Crystal record: CuSnAsTe (R3m)

CuSnAsTe was built from CuSiAsS (R3m; itself a constructed crystal) by replacing S by Te, then replacing Si by Sn.

Method
The geometry is from r2SCAN (our DFT code, 500 eV cutoff) under symmetry constraints. Values from the hybrid HSE06 (our DFT code), PBEsol (our DFT code) and the machine-learned potential PET-OMAD-S follow a separate relaxation.

Computing times, on virtual CPUs of a shared AMD EPYC server
Method | k-points | One run
r2SCAN (our DFT code) | 12×12×12 | 2.3 min on 1 CPU
r2SCAN (VASP) | 12×12×12 | not given
PBEsol (our DFT code) | 12×12×12 | 77 s on 1 CPU
r2SCAN+SOC (our DFT code) | 12×12×12 | 2.5 min on 2 CPUs
TM (VASP) | 12×12×12 | not given
HSE06 (our DFT code) | 10×10×10 | 75 s on 12 CPUs
HSE12+SOC (our DFT code) | 10×10×10 | 6.3 min on 16 CPUs
PET-OMAD-S | n/a | under 1 s on 1 CPU
One run is the wall time to compute the 4-atom cell from scratch, at fixed geometry with those k-points, plus any analysis of its bands, orbitals and charges, which differs between methods.

The Fermi velocity is from interpolated bands, which at times puts it 10 to 20% too low. HSE06 tends to make a metal's bands too wide and its moments too large, so a GGA is often nearer to measurement. The density of states is a broadened average over interpolated bands, and can be 20% or more from the value at the Fermi level itself.

Structure
{"space_group": "R3m (No. 160, hexagonal axes)", "abc_angstrom": [4.257, 4.257, 20.776], "angles": [90, 90, 120], "sites": [["Sn", "3a", 0, 0, 0.507], ["Te", "3a", 0, 0, 0.6412], ["Cu", "3a", 0, 0, 0.0057], ["As", "3a", 0, 0, 0.1202]]}

Properties
Property | Method and value
Formation energy (eV/atom) | r2SCAN gives −0.140, HSE06 gives −0.177, PBEsol gives −0.070, PET-OMAD-S gives −0.061
Volume per atom (Å³) | r2SCAN gives 27.17, HSE06 gives 27.25, PBEsol gives 26.67, PET-OMAD-S gives 26.75
Bulk modulus (GPa) | PBEsol gives 58, PET-OMAD-S gives 56
Density of states at E_F (states/eV per atom) | r2SCAN gives 0.19, HSE06 gives 0.09, PBEsol gives 0.21
Shear modulus (GPa) | PBEsol gives 19, PET-OMAD-S gives 19
Debye temperature from elasticity (K) | PBEsol gives 201, PET-OMAD-S gives 200
Highest phonon at Γ (cm⁻¹) | r2SCAN gives 220, HSE06 gives 224, PBEsol gives 223, PET-OMAD-S gives 228
Mean Fermi velocity (10⁵ m/s) | r2SCAN gives 4.3, PBEsol gives 4.8

It has no band gap in r2SCAN. It has none in HSE06 either.

Stability
At 0 K, r2SCAN finds no imaginary vibration at the zone centre.